Computed properties of Sc3P2Bi (P63/mmc)

The starting structure is a guess, made by putting other elements into another crystal's structure, and relaxing or resizing it with learned potentials.

How was it computed?
VASP relaxed the cell in r2SCAN, with PBE PAW potentials (P, Sc_sv, Bi_d), a 450 eV cutoff, Gaussian smearing of 0.1 eV. That geometry also served for the hybrid HSE06 (VASP). A copy was also relaxed with PBEsol (GPAW) and the machine-learned potential PET-OMat-S.

Computing times, on virtual CPUs of a shared Intel Xeon server
Method | k-points | One run
r2SCAN (VASP) | 11×11×2 | not given
r2SCAN (GPAW) | 11×11×2 | 30 min on 8 CPUs
PBEsol (GPAW) | 11×11×2 | 14 min on 8 CPUs
rSCAN (VASP) | 11×11×2 | not given
M11-L (VASP) | 11×11×2 | not given
TM (VASP) | 11×11×2 | not given
HSE06 (VASP) | 10×10×2 | not given
PET-OMat-S | n/a | under 1 s on 1 CPU
One run is the wall time to compute the 12-atom cell from scratch, at fixed geometry with those k-points, plus any analysis of its bands, orbitals and charges, which differs between methods. HSE06 (VASP) takes its exact exchange from every second k-point along each axis.

The formation energy's elemental references include orthorhombic P. HSE06 tends to make a metal's bands too wide and its moments too large, so a GGA is often nearer to measurement. The density of states is a broadened average over interpolated bands, and can be 20% or more from the value at the Fermi level itself. A review of the runs doubts the density of states, as the average over energy may be far from the value at the Fermi level itself, and can even change the other way.

What does the calculation predict?
Method | Formation energy (eV/atom) | Volume per atom (Å³) | Bulk modulus (GPa) | Density of states within 0.4 eV of E_F (states/eV per atom)
r2SCAN | −1.413 | 21.25 | n/a | 0.36
HSE06 | n/a | n/a | n/a | 0.29
PBEsol | −1.315 | 20.43 | n/a | 0.40
PET-OMat-S | −1.239 | 21.26 | 78 | n/a

It has no band gap in r2SCAN, and the states at the Fermi level are mainly Sc d and Bi p. It has none in HSE06 either.

What is known of its stability?
At 0 K, PET-OMat-S finds no imaginary vibration in a supercell of 48 atoms.

Where are the atoms?
data_Sc3P2Bi
_symmetry_space_group_name_H-M 'P63/mmc'
_symmetry_Int_Tables_number 194
_cell_length_a 3.829
_cell_length_b 3.829
_cell_length_c 20.088
_cell_angle_alpha 90
_cell_angle_beta 90
_cell_angle_gamma 120
loop_
_atom_site_label
_atom_site_fract_x
_atom_site_fract_y
_atom_site_fract_z
P1 0.6667 0.3333 0.0764
Sc1 0 0 0
Sc2 0.3333 0.6667 0.1457
Bi1 0 0 0.25